Relaxed crystal structures

Au2S (Pn-3m), relaxed in B3LYP:
{"group": "Pn-3m", "origin": 2, "cell": {"a": 5.402}, "sites": [["Au", "4b", 0, 0, 0], ["S", "2a", 0.25, 0.25, 0.25]]}

Au31InS16 (R-3m), relaxed in B3LYP:
{"group": "R-3m", "cell": {"a": 15.219, "c": 19.275}, "sites": [["Au", "3a", 0, 0, 0], ["Au", "9d", 0.5, 0, 0.5], ["Au", "9e", 0.5, 0, 0], ["Au", "18f", 0.2466, 0, 0], ["Au", "18g", 0.2485, 0, 0.5], ["Au", "18h", 0.0836, 0.9164, 0.1666], ["Au", "18h", 0.084, 0.916, 0.6849], ["In", "3b", 0, 0, 0.5], ["S", "6c", 0, 0, 0.1225], ["S", "6c", 0, 0, 0.3491], ["S", "18h", 0.1635, 0.8365, 0.9541], ["S", "18h", 0.1661, 0.8339, 0.456]]}

KAu31S16 (R-3m), relaxed in B3LYP:
{"group": "R-3m", "cell": {"a": 15.231, "c": 19.254}, "sites": [["K", "3a", 0, 0, 0], ["Au", "3b", 0, 0, 0.5], ["Au", "9d", 0.5, 0, 0.5], ["Au", "9e", 0.5, 0, 0], ["Au", "18f", 0.25, 0, 0], ["Au", "18g", 0.2465, 0, 0.5], ["Au", "18h", 0.0841, 0.9159, 0.1847], ["Au", "18h", 0.0836, 0.9164, 0.6663], ["S", "6c", 0, 0, 0.1518], ["S", "6c", 0, 0, 0.3776], ["S", "18h", 0.1635, 0.8365, 0.4543], ["S", "18h", 0.1662, 0.8338, 0.9562]]}

Au32TeS15 (P-43m), relaxed in B3LYP:
{"group": "P-43m", "cell": {"a": 10.882}, "sites": [["Au", "4e", 0.1365, 0.1365, 0.1365], ["Au", "4e", 0.6252, 0.6252, 0.6252], ["Au", "12i", 0.1248, 0.1248, 0.6251], ["Au", "12i", 0.3799, 0.3799, 0.1297], ["Te", "1a", 0, 0, 0], ["S", "1b", 0.5, 0.5, 0.5], ["S", "3c", 0, 0.5, 0.5], ["S", "3d", 0.5, 0, 0], ["S", "4e", 0.2604, 0.2604, 0.2604], ["S", "4e", 0.7503, 0.7503, 0.7503]]}

LiAu31S16 (R-3m), no spin, relaxed in B3LYP:
{"group": "R-3m", "cell": {"a": 15.23, "c": 18.823}, "sites": [["Li", "3a", 0, 0, 0], ["Au", "3b", 0, 0, 0.5], ["Au", "9d", 0.5, 0, 0.5], ["Au", "9e", 0.5, 0, 0], ["Au", "18f", 0.2499, 0, 0], ["Au", "18g", 0.2502, 0, 0.5], ["Au", "18h", 0.0827, 0.9173, 0.168], ["Au", "18h", 0.0834, 0.9166, 0.6664], ["S", "6c", 0, 0, 0.1241], ["S", "6c", 0, 0, 0.3757], ["S", "18h", 0.1668, 0.8332, 0.4577], ["S", "18h", 0.1665, 0.8335, 0.9577]]}

Au32SeS15 (P-43m), relaxed in B3LYP:
{"group": "P-43m", "cell": {"a": 10.836}, "sites": [["Au", "4e", 0.1302, 0.1302, 0.1302], ["Au", "4e", 0.6251, 0.6251, 0.6251], ["Au", "12i", 0.1249, 0.1249, 0.6252], ["Au", "12i", 0.3771, 0.3771, 0.127], ["Se", "1a", 0, 0, 0], ["S", "1b", 0.5, 0.5, 0.5], ["S", "3c", 0, 0.5, 0.5], ["S", "3d", 0.5, 0, 0], ["S", "4e", 0.2544, 0.2544, 0.2544], ["S", "4e", 0.7501, 0.7501, 0.7501]]}

NaAu31S16 (R-3m), relaxed in B3LYP:
{"group": "R-3m", "cell": {"a": 15.223, "c": 19.052}, "sites": [["Na", "3a", 0, 0, 0], ["Au", "3b", 0, 0, 0.5], ["Au", "9d", 0.5, 0, 0.5], ["Au", "9e", 0.5, 0, 0], ["Au", "18f", 0.2496, 0, 0], ["Au", "18g", 0.2482, 0, 0.5], ["Au", "18h", 0.0833, 0.9167, 0.1767], ["Au", "18h", 0.0835, 0.9165, 0.6664], ["S", "6c", 0, 0, 0.1376], ["S", "6c", 0, 0, 0.3766], ["S", "18h", 0.1651, 0.8349, 0.4558], ["S", "18h", 0.1663, 0.8337, 0.9568]]}

TlAu31S16 (R-3m), relaxed in B3LYP:
{"group": "R-3m", "cell": {"a": 15.225, "c": 19.3}, "sites": [["Tl", "3a", 0, 0, 0], ["Au", "3b", 0, 0, 0.5], ["Au", "9d", 0.5, 0, 0.5], ["Au", "9e", 0.5, 0, 0], ["Au", "18f", 0.249, 0, 0], ["Au", "18g", 0.2464, 0, 0.5], ["Au", "18h", 0.0842, 0.9158, 0.1864], ["Au", "18h", 0.0836, 0.9164, 0.6665], ["S", "6c", 0, 0, 0.1539], ["S", "6c", 0, 0, 0.3776], ["S", "18h", 0.1632, 0.8368, 0.4539], ["S", "18h", 0.1661, 0.8339, 0.956]]}

Au31GaS16 (R-3m), no spin, relaxed in B3LYP:
{"group": "R-3m", "cell": {"a": 15.219, "c": 19.174}, "sites": [["Au", "3a", 0, 0, 0], ["Au", "9d", 0.5, 0, 0.5], ["Au", "9e", 0.5, 0, 0], ["Au", "18f", 0.2473, 0, 0], ["Au", "18g", 0.2486, 0, 0.5], ["Au", "18h", 0.0836, 0.9164, 0.1666], ["Au", "18h", 0.0836, 0.9164, 0.6814], ["Ga", "3b", 0, 0, 0.5], ["S", "6c", 0, 0, 0.123], ["S", "6c", 0, 0, 0.355], ["S", "18h", 0.1642, 0.8358, 0.9548], ["S", "18h", 0.1662, 0.8338, 0.4563]]}

CuAu31S16 (R-3m), relaxed in B3LYP:
{"group": "R-3m", "cell": {"a": 15.269, "c": 18.627}, "sites": [["Cu", "3a", 0, 0, 0], ["Au", "3b", 0, 0, 0.5], ["Au", "9d", 0.5, 0, 0.5], ["Au", "9e", 0.5, 0, 0], ["Au", "18f", 0.25, 0, 0], ["Au", "18g", 0.2508, 0, 0.5], ["Au", "18h", 0.0828, 0.9172, 0.163], ["Au", "18h", 0.0833, 0.9167, 0.6665], ["S", "6c", 0, 0, 0.1181], ["S", "6c", 0, 0, 0.3747], ["S", "18h", 0.1658, 0.8342, 0.2075], ["S", "18h", 0.1667, 0.8333, 0.708]]}

AgAu31S16 (R-3m), relaxed in B3LYP:
{"group": "R-3m", "cell": {"a": 15.251, "c": 18.833}, "sites": [["Ag", "3a", 0, 0, 0], ["Au", "3b", 0, 0, 0.5], ["Au", "9d", 0.5, 0, 0.5], ["Au", "9e", 0.5, 0, 0], ["Au", "18f", 0.2497, 0, 0], ["Au", "18g", 0.2496, 0, 0.5], ["Au", "18h", 0.0832, 0.9168, 0.1697], ["Au", "18h", 0.0834, 0.9166, 0.6665], ["S", "6c", 0, 0, 0.1285], ["S", "6c", 0, 0, 0.3756], ["S", "18h", 0.1663, 0.8337, 0.4575], ["S", "18h", 0.1665, 0.8335, 0.9577]]}
